Relaxed surfaces of Ge4Nb4Sb3Te (P4mm)

Miller indices refer to the conventional cell with roughly a = 3.7 Å, c = 16.6 Å. A slab's termination, or an adsorbate's site, needn't be the most stable one. Unless it was free, the lattice is the bulk crystal's, which may come from another functional.

A (001) slab (4 Ge, 4 Nb, 3 Sb and 1 Te atoms), relaxed in r2SCAN with the first 4 atoms held:
12
Lattice="3.756 0 0 0 3.756 0 0 0 29.2638" pbc="T T F"
Nb 0 0 12.519
Sb 1.878 1.878 13.668
Sb 0 0 15.541
Nb 1.878 1.878 16.699
Sb 0 0 7.291
Nb 1.878 1.878 8.496
Ge 1.878 0 10.492
Ge 0 1.878 10.492
Ge 1.878 0 18.719
Ge 0 1.878 18.719
Nb 0 0 20.693
Te 1.878 1.878 22.004

A (112) slab (20 Ge, 20 Nb, 15 Sb and 5 Te atoms), relaxed in r2SCAN with the first 16 atoms held:
60
Lattice="5.3117 0 0 0 17.2883 0 0 0 26.1781" pbc="T T F"
Nb 2.656 4.228 11.206
Nb 0 12.872 11.206
Nb 0 8.066 12.445
Nb 2.656 16.722 12.449
Sb 0 0.528 12.802
Te 2.656 9.152 12.796
Ge 1.328 5.723 13.084
Ge 3.984 5.723 13.084
Ge 1.328 14.405 13.096
Ge 3.984 14.405 13.096
Sb 2.656 2.31 13.377
Sb 0 11.025 13.4
Nb 0 3.412 13.733
Nb 2.656 12.056 13.733
Nb 2.656 7.25 14.972
Nb 0 15.906 14.976
Te 2.656 10.638 7.525
Sb 0 1.98 7.61
Nb 2.656 0.943 7.669
Nb 0 9.573 7.728
Ge 1.344 7.31 7.945
Ge 3.968 7.31 7.945
Ge 1.327 15.972 7.994
Ge 3.985 15.972 7.994
Sb 0 12.675 8.159
Sb 2.656 3.967 8.275
Nb 2.656 13.604 8.749
Nb 0 4.964 8.773
Nb 0 0.225 9.984
Nb 2.656 8.872 9.975
Sb 2.656 1.373 10.33
Te 0 10.032 10.329
Ge 1.321 6.545 10.515
Ge 3.991 6.545 10.515
Ge 1.336 15.208 10.533
Ge 3.976 15.208 10.533
Sb 0 3.069 10.847
Sb 2.656 11.797 10.857
Sb 2.656 17.05 15.338
Te 0 8.37 15.364
Ge 1.325 4.911 15.655
Ge 3.987 4.911 15.655
Ge 1.336 13.578 15.668
Ge 3.976 13.578 15.668
Sb 2.656 10.155 15.848
Sb 0 1.465 15.85
Nb 2.656 2.607 16.193
Nb 0 11.246 16.201
Nb 0 6.505 17.429
Nb 2.656 15.158 17.412
Sb 0 16.136 17.91
Te 2.656 7.516 18.066
Ge 1.334 4.139 18.199
Ge 3.978 4.139 18.199
Ge 1.315 12.794 18.228
Ge 3.997 12.794 18.228
Nb 0 1.884 18.512
Nb 2.656 10.515 18.48
Sb 2.656 0.881 18.578
Sb 0 9.509 18.646

A (102) slab (16 Ge, 16 Nb, 12 Sb and 4 Te atoms), relaxed in r2SCAN with the first 20 atoms held:
48
Lattice="3.756 0 0 0 18.0859 0 0 0 27.5558" pbc="T T F"
Ge 1.878 4.301 11.197
Ge 1.878 13.379 11.213
Nb 0 6.15 12.041
Nb 0 15.205 12.046
Nb 1.878 1.701 12.074
Nb 1.878 10.745 12.074
Ge 0 3.521 12.905
Ge 0 12.599 12.921
Sb 0 8.979 13.333
Sb 0 17.954 13.301
Te 1.878 6.408 14.223
Sb 1.878 15.47 14.232
Ge 1.878 2.741 14.613
Ge 1.878 11.819 14.629
Nb 1.878 0.141 15.491
Nb 0 4.59 15.457
Nb 1.878 9.184 15.491
Nb 0 13.645 15.463
Ge 0 1.961 16.322
Ge 0 11.039 16.338
Te 1.878 9.457 7.319
Sb 1.878 0.556 7.446
Ge 1.878 5.832 7.728
Ge 1.878 14.802 7.774
Nb 0 7.734 8.706
Nb 0 16.743 8.693
Nb 1.878 3.232 8.785
Nb 1.878 12.252 8.771
Ge 0 5.101 9.4
Ge 0 14.118 9.432
Sb 0 1.401 9.836
Sb 0 10.509 9.874
Te 1.878 7.988 10.833
Sb 1.878 17.029 10.815
Sb 0 7.408 16.747
Sb 0 16.403 16.717
Te 1.878 4.891 17.723
Sb 1.878 13.945 17.701
Ge 1.878 1.214 18.103
Ge 1.878 10.257 18.115
Nb 0 3.086 18.736
Nb 1.878 7.613 18.844
Nb 0 12.109 18.76
Nb 1.878 16.689 18.84
Ge 0 0.532 19.762
Ge 0 9.52 19.782
Sb 0 14.792 20.093
Sb 0 5.768 20.201

A (113) slab (20 Ge, 20 Nb, 15 Sb and 5 Te atoms), relaxed in r2SCAN with the first 24 atoms held:
60
Lattice="5.3117 0 0 2.6559 18.2798 0 0 0 26.1633" pbc="T T F"
Nb 5.312 9.172 10.97
Sb 2.656 3.342 11.098
Ge 1.328 6.763 11.279
Ge 3.984 6.763 11.279
Te 2.656 10.199 11.467
Nb 5.312 4.384 11.602
Nb 2.656 17.744 12.171
Sb 5.312 11.971 12.325
Ge 3.984 15.36 12.491
Ge 6.64 15.36 12.491
Sb 2.656 0.499 12.672
Nb 2.656 12.946 12.798
Nb 2.656 8.014 13.36
Sb 5.312 2.184 13.488
Ge 1.328 5.606 13.669
Ge 3.984 5.606 13.669
Te 5.312 9.042 13.858
Nb 2.656 3.227 13.993
Nb 5.312 16.587 14.561
Sb 2.656 10.813 14.716
Ge 3.984 14.202 14.882
Ge 6.64 14.202 14.882
Sb 2.656 17.621 15.062
Nb 5.312 11.788 15.188
Sb 5.312 14.544 7.485
Nb 5.312 1.648 7.641
Ge 3.993 17.655 7.687
Ge 6.631 17.655 7.687
Sb 2.656 2.708 7.758
Nb 2.656 15.268 8.173
Sb 5.312 4.543 8.656
Te 5.312 11.192 8.701
Ge 1.308 7.855 8.793
Ge 4.004 7.855 8.793
Nb 2.656 10.114 8.831
Nb 2.656 5.46 9.297
Sb 2.656 13.011 9.788
Nb 2.656 0.614 9.851
Ge 3.983 16.53 10.107
Ge 6.64 16.53 10.107
Sb 5.312 1.69 10.34
Nb 5.312 14.076 10.379
Nb 5.312 6.857 15.744
Sb 2.656 0.996 15.817
Ge 1.331 4.421 16.057
Ge 3.981 4.421 16.057
Nb 5.312 2.068 16.312
Te 2.656 7.99 16.372
Nb 2.656 15.515 16.87
Nb 2.656 10.847 17.379
Ge 4.01 13.123 17.355
Ge 6.614 13.123 17.355
Sb 5.312 16.44 17.503
Sb 5.312 10.097 17.716
Nb 2.656 5.692 17.961
Sb 5.312 0.014 18.425
Nb 2.656 1.042 18.523
Ge 1.317 3.317 18.484
Ge 3.995 3.317 18.484
Te 5.312 6.777 18.601

A (111) slab (16 Ge, 16 Nb, 12 Sb and 4 Te atoms), relaxed in r2SCAN with the first 18 atoms held:
48
Lattice="5.3117 0 0 2.6559 16.665 0 0 0 25.2677" pbc="T T F"
Sb 2.656 12.707 10.825
Nb 5.312 13.777 10.998
Ge 1.328 7.419 11.317
Ge 3.984 7.419 11.317
Nb 5.312 1.106 11.643
Sb 2.656 2.24 11.826
Sb 5.312 4.089 12.124
Nb 2.656 5.233 12.309
Ge 3.984 15.578 12.634
Ge 6.64 15.578 12.634
Nb 5.312 9.214 12.952
Te 2.656 10.341 13.134
Sb 5.312 12.284 13.447
Nb 2.656 13.354 13.62
Ge 1.328 6.996 13.939
Ge 3.984 6.996 13.939
Nb 2.656 0.682 14.265
Sb 5.312 1.817 14.448
Ge 6.611 16.285 7.613
Te 2.658 10.996 7.709
Sb 5.262 13.308 7.979
Nb 5.311 9.982 8.067
Nb 2.582 14.15 8.534
Ge 3.982 7.794 8.645
Ge 1.341 7.792 8.65
Sb 5.352 2.584 9.065
Nb 2.706 1.484 9.161
Sb 2.669 4.536 9.421
Nb 5.32 5.615 9.785
Ge 3.974 16.005 9.849
Ge 6.639 15.98 10.096
Nb 2.655 9.639 10.386
Te 5.312 10.848 10.563
Sb 2.657 3.623 14.686
Nb 5.313 4.797 14.856
Ge 3.97 15.167 15.17
Ge 6.642 15.128 15.444
Nb 2.646 8.817 15.481
Te 5.299 9.91 15.933
Nb 5.243 12.959 16.082
Sb 2.604 11.916 16.31
Ge 1.327 6.612 16.584
Ge 3.984 6.613 16.587
Nb 0.084 0.312 16.736
Sb 2.723 1.265 17.162
Nb 2.665 4.431 17.257
Sb 5.318 3.464 17.481
Ge 3.999 14.758 17.628

A (203) slab (24 Ge, 24 Nb, 18 Sb and 6 Te atoms), relaxed in r2SCAN with the first 30 atoms held:
72
Lattice="3.756 0 0 0 34.7799 0 0 0 26.9419" pbc="T T F"
Nb 0 16.219 11.466
Sb 0 28.148 11.581
Ge 1.878 5.284 11.692
Ge 0 22.674 11.692
Sb 1.878 34.696 11.838
Nb 1.878 11.783 11.932
Nb 0 7.207 12.35
Sb 0 19.078 12.445
Ge 0 13.712 12.593
Ge 1.878 31.102 12.593
Te 1.878 25.677 12.72
Nb 1.878 2.784 12.82
Nb 0 33 13.243
Sb 0 10.149 13.358
Ge 0 4.676 13.468
Ge 1.878 22.066 13.468
Sb 1.878 16.698 13.615
Nb 1.878 28.564 13.709
Nb 0 23.989 14.127
Sb 0 1.079 14.222
Ge 1.878 13.104 14.369
Ge 0 30.493 14.369
Te 1.878 7.679 14.497
Nb 1.878 19.565 14.597
Nb 0 15.002 15.019
Sb 0 26.931 15.134
Ge 1.878 4.067 15.245
Ge 0 21.457 15.245
Sb 1.878 33.479 15.392
Nb 1.878 10.566 15.485
Te 1.878 10.021 7.338
Ge 1.878 6.443 8.092
Sb 1.878 1.186 8.325
Nb 1.878 12.873 8.596
Nb 0 8.427 8.874
Ge 0 14.738 8.971
Ge 1.878 32.175 9.027
Te 1.878 26.826 9.117
Nb 1.878 3.966 9.394
Nb 0 34.198 9.749
Ge 0 5.887 9.829
Sb 0 11.257 9.8
Ge 1.878 23.233 9.904
Sb 1.878 18.014 10.097
Nb 1.878 29.74 10.274
Sb 0 2.253 10.632
Nb 0 25.227 10.649
Ge 0 31.665 10.746
Ge 1.878 14.316 10.775
Te 1.878 8.892 10.979
Nb 1.878 20.77 11.179
Nb 0 6.003 15.731
Sb 0 17.891 15.985
Ge 0 12.474 16.161
Ge 1.878 29.883 16.222
Nb 1.878 1.566 16.298
Te 1.878 24.531 16.336
Nb 0 31.793 16.673
Sb 0 8.811 16.916
Ge 0 3.583 17.002
Ge 1.878 20.912 17.092
Sb 1.878 15.59 17.183
Nb 1.878 27.332 17.206
Nb 0 22.836 17.53
Sb 0 34.572 17.718
Ge 1.878 12.02 17.942
Ge 0 29.329 17.956
Nb 1.878 18.403 18.077
Nb 0 13.888 18.331
Sb 0 25.624 18.729
Ge 0 20.405 18.814
Sb 0 16.635 19.489

A (111) slab (16 Ge, 16 Nb, 12 Sb and 4 Te atoms), relaxed in r2SCAN with the first 19 atoms held:
48
Lattice="5.3117 0 0 2.6559 16.665 0 0 0 24.9427" pbc="T T F"
Te 5.312 10.764 10.512
Sb 2.656 12.707 10.825
Nb 5.312 13.777 10.998
Ge 1.328 7.419 11.317
Ge 3.984 7.419 11.317
Nb 5.312 1.106 11.643
Sb 2.656 2.24 11.826
Sb 5.312 4.089 12.124
Nb 2.656 5.233 12.309
Ge 3.984 15.578 12.634
Ge 6.64 15.578 12.634
Nb 5.312 9.214 12.952
Te 2.656 10.341 13.134
Sb 5.312 12.284 13.447
Nb 2.656 13.354 13.62
Ge 1.328 6.996 13.939
Ge 3.984 6.996 13.939
Nb 2.656 0.682 14.265
Sb 5.312 1.817 14.448
Ge 3.978 16.363 7.498
Ge 6.646 16.363 7.498
Te 2.656 10.919 7.69
Nb 5.312 9.891 8.031
Sb 5.312 13.426 7.978
Nb 2.656 14.209 8.503
Ge 1.337 7.74 8.64
Ge 3.975 7.74 8.64
Nb 2.656 1.461 9.107
Sb 5.312 2.585 9.1
Sb 2.656 4.533 9.417
Nb 5.312 5.6 9.791
Ge 3.984 15.985 10.067
Ge 6.639 15.985 10.067
Nb 2.656 9.612 10.378
Sb 2.656 3.618 14.674
Nb 5.312 4.799 14.853
Ge 3.977 15.133 15.402
Ge 6.646 15.133 15.402
Nb 2.656 8.824 15.481
Te 5.312 9.912 15.949
Nb 5.312 12.922 16.012
Sb 2.656 11.88 16.278
Ge 1.325 6.615 16.581
Ge 3.986 6.615 16.581
Nb 5.312 0.368 16.698
Sb 2.656 1.329 17.149
Nb 2.656 4.427 17.242
Sb 5.312 3.462 17.473
